Relaxed surfaces of BaNi2P8 (Fm-3m)

Miller indices refer to the conventional cell with roughly a = 9.5 Å. A slab's termination, or an adsorbate's site, needn't be the most stable one. Unless it was free, the lattice is the bulk crystal's, which may come from another functional.

A (100) slab (3 Ba, 6 Ni and 24 P atoms), relaxed in r2SCAN with the first 11 atoms held:
33
Lattice="6.6864 0 0 0 6.6864 0 0 0 28.8524" pbc="T T F"
Ba 3.343 3.343 12.628
P 1.6 0 13.76
P 5.086 0 13.76
P 0 1.6 13.76
P 0 5.086 13.76
Ni 3.343 0 14.992
Ni 0 3.343 14.992
P 3.343 1.743 16.224
P 1.743 3.343 16.224
P 4.944 3.343 16.224
P 3.343 4.944 16.224
Ba 0 0 8.821
P 3.343 1.819 9.13
P 1.819 3.343 9.13
P 4.867 3.343 9.13
P 3.343 4.867 9.13
Ni 3.343 0 10.334
Ni 0 3.343 10.334
P 1.651 0 11.589
P 5.036 0 11.589
P 0 1.651 11.589
P 0 5.036 11.589
Ba 0 0 17.975
P 3.343 1.743 18.486
P 1.743 3.343 18.486
P 4.943 3.343 18.486
P 3.343 4.943 18.486
Ni 3.343 0 19.641
Ni 0 3.343 19.641
P 1.521 0 20.842
P 5.165 0 20.842
P 0 1.521 20.842
P 0 5.165 20.842

A (210) slab (5 Ba, 10 Ni and 40 P atoms), relaxed in r2SCAN with the first 18 atoms held:
55
Lattice="9.456 0 0 -4.728 10.5721 0 0 0 26.4622" pbc="T T F"
Ni -2.364 9.515 11.668
Ni 2.364 9.515 11.668
P 3.596 2.62 12.129
P 5.86 2.62 12.129
P -1.132 7.861 12.219
P 1.132 7.861 12.219
Ba 4.728 6.343 12.725
P -1.132 4.825 13.231
P 1.132 4.825 13.231
P -3.596 10.066 13.321
P 3.596 10.066 13.321
Ni 2.364 3.172 13.782
Ni 7.092 3.172 13.782
P -1.132 6.849 14.243
P 1.132 6.849 14.243
P 1.132 1.518 14.333
P 8.324 1.518 14.333
Ba 4.728 0 14.839
P -0.996 4.681 8.076
P 0.996 4.681 8.076
P 3.629 7.001 8.857
P 5.827 7.001 8.857
Ba 0 7.698 9.051
P 2.912 1.559 9.191
P 6.544 1.559 9.191
Ni 2.46 5.248 9.533
Ni 6.996 5.248 9.533
P 3.575 3.459 10.004
P 5.881 3.459 10.004
P -3.684 8.698 10.193
P 3.684 8.698 10.193
Ba 0 2.603 10.531
P 3.551 0.63 11.037
P 5.905 0.63 11.037
P -1.688 5.895 11.406
P 1.688 5.895 11.406
P -3.583 9.124 15.338
P 3.583 9.124 15.338
P 3.592 3.713 15.479
P 5.864 3.713 15.479
Ni -2.338 7.451 15.851
Ni 2.338 7.451 15.851
P 3.656 5.787 16.249
P 5.8 5.787 16.249
P 1.61 0.481 16.26
P 7.846 0.481 16.26
Ba 0 5.372 17.075
P -1.087 8.556 17.303
P 1.087 8.556 17.303
Ni 3.425 0.428 17.462
Ni 6.031 0.428 17.462
P 3.641 2.6 17.457
P 5.815 2.6 17.457
P -1.095 9.632 19.219
P 1.095 9.632 19.219

A (310) slab (7 Ba, 14 Ni and 56 P atoms), relaxed in r2SCAN with the first 29 atoms held:
77
Lattice="9.456 0 0 0 14.9512 0 0 0 26.3296" pbc="T T F"
P 1.132 6.696 11.606
P 8.324 6.696 11.606
Ni 2.364 2.99 11.67
Ni 7.092 2.99 11.67
Ba 0 10.466 11.67
P 1.132 14.236 11.733
P 8.324 14.236 11.733
P 1.132 1.431 12.449
P 8.324 1.431 12.449
P 3.596 9.034 12.385
P 5.86 9.034 12.385
P 3.596 11.182 13.101
P 5.86 11.182 13.101
Ba 4.728 0 13.165
P 3.596 3.77 13.229
P 5.86 3.77 13.229
Ni 2.364 7.476 13.165
Ni 7.092 7.476 13.165
P 3.596 5.917 13.944
P 5.86 5.917 13.944
P 1.132 13.52 13.88
P 8.324 13.52 13.88
P 1.132 0.716 14.596
P 8.324 0.716 14.596
Ba 0 4.485 14.66
P 1.132 8.255 14.724
P 8.324 8.255 14.724
Ni 2.364 11.961 14.66
Ni 7.092 11.961 14.66
P 0.036 10.46 7.589
P 6.333 3.232 8.157
P 8.156 4.389 8.531
Ba 8.85 1.288 8.938
P 2.041 5.508 8.893
P 8.369 11.93 9.043
P 1.122 11.85 9.056
Ni 1.344 9.615 9.216
Ni 8.164 9.723 9.288
P 5.834 14.936 9.394
P 1.081 7.422 9.473
P 8.306 7.552 9.52
P 3.714 14.949 9.69
Ba 5.407 5.776 9.866
P 5.86 2.174 10.041
P 3.623 2.083 10.124
Ni 2.359 13.365 10.221
Ni 7.116 13.38 10.242
P 3.198 9.737 10.304
P 6.266 9.762 10.298
P 8.411 4.423 10.662
P 1.282 4.627 10.737
P 3.591 11.8 10.948
P 5.861 11.826 10.944
P 5.861 3.126 15.385
P 3.591 3.151 15.381
P 1.282 10.324 15.593
P 8.411 10.528 15.668
P 3.198 5.214 16.026
P 6.266 5.189 16.032
Ni 2.359 1.587 16.109
Ni 7.116 1.571 16.088
P 3.623 12.868 16.206
P 5.86 12.777 16.289
Ba 5.407 9.176 16.463
P 3.714 0.003 16.64
P 8.306 7.399 16.809
P 5.834 0.015 16.936
P 1.081 7.529 16.857
Ni 8.164 5.228 17.042
Ni 1.344 5.336 17.114
P 8.369 3.021 17.287
P 1.122 3.101 17.274
P 2.041 9.443 17.436
Ba 8.85 13.664 17.392
P 8.156 10.562 17.798
P 6.333 11.719 18.173
P 0.036 4.491 18.74

A (311) slab (8 Ba, 16 Ni and 64 P atoms), relaxed in r2SCAN with the first 34 atoms held:
88
Lattice="11.5812 0 0 3.8604 12.8035 0 0 0 27.2043" pbc="T T F"
P 10.657 0.279 11.555
P 12.587 6.68 11.555
Ba 9.651 4.074 11.835
Ba 11.581 10.476 11.835
P 6.715 1.467 12.116
P 8.645 7.869 12.116
P 0.924 1.393 12.237
P 1.93 4.73 12.237
P 2.854 7.795 12.237
P 3.86 11.132 12.237
Ni 5.791 5.238 12.548
Ni 7.721 11.64 12.548
P 3.778 5.845 12.92
P 5.708 12.246 12.92
P 9.733 0.557 13.602
P 11.663 6.959 13.602
Ni 7.721 1.164 13.974
Ni 9.651 7.566 13.974
P 11.581 1.672 14.285
P 12.587 5.009 14.285
P 13.511 8.073 14.285
P 14.518 11.411 14.285
P 6.797 4.934 14.406
P 8.727 11.336 14.406
Ba 3.86 2.328 14.687
Ba 5.791 8.73 14.687
P 2.854 6.123 14.967
P 4.784 12.525 14.967
P 7.721 2.984 15.088
P 8.645 6.049 15.088
P 9.651 9.386 15.088
P 10.575 12.45 15.088
Ni 11.581 3.492 15.399
Ni 13.511 9.894 15.399
P 9.95 3.593 7.507
P 10.928 1.889 8.504
P 4.298 1.31 8.592
P 6.712 9.334 8.6
P 10.992 4.977 8.912
P 11.946 8.878 8.9
Ni 8.703 4.448 9.042
Ni 10.629 10.76 8.988
P 12.76 11.542 8.963
Ba 5.324 12.328 9.197
P 6.928 3.318 9.42
P 12.313 3.3 9.41
Ba 3.843 5.004 9.388
P 7.768 6.301 9.443
P 8.75 9.662 9.438
P 9.749 12.75 9.397
P 13.821 9.76 9.5
Ni 9.589 0.611 9.784
Ni 11.417 6.973 9.806
P 7.607 1.317 10
P 9.429 7.59 10.041
P 3.875 2.066 10.592
P 5.879 8.86 10.57
Ni 3.782 9.356 11.05
Ni 1.953 2.872 11.175
P 6.789 6.773 11.344
P 4.924 0.286 11.435
P 5.896 3.427 11.37
P 7.747 9.844 11.445
P 11.488 10.355 15.905
P 9.697 4.288 15.957
P 5.866 5.224 16.432
P 7.878 11.73 16.443
Ni 3.821 5.739 16.781
Ni 5.833 12.192 16.75
P 6.6 3.229 16.924
P 7.458 6.683 16.855
P 5.738 0.11 16.951
P 3.311 9.456 17.001
P 8.694 9.669 17.073
P 12.498 3.092 17.325
Ba 9.528 1.348 17.419
Ni 6.968 8.583 17.581
P 5.228 10.23 17.619
P 2.843 4.097 17.747
Ba 12.031 6.655 17.658
P 10.711 9.947 17.903
Ni 5.528 1.844 17.991
P 3.622 7.602 18.024
P 1.736 1.148 18.085
P 9.415 4.632 18.051
P 3.557 2.265 18.494
P 11.135 3.654 18.974
P 5.36 8.525 19.031
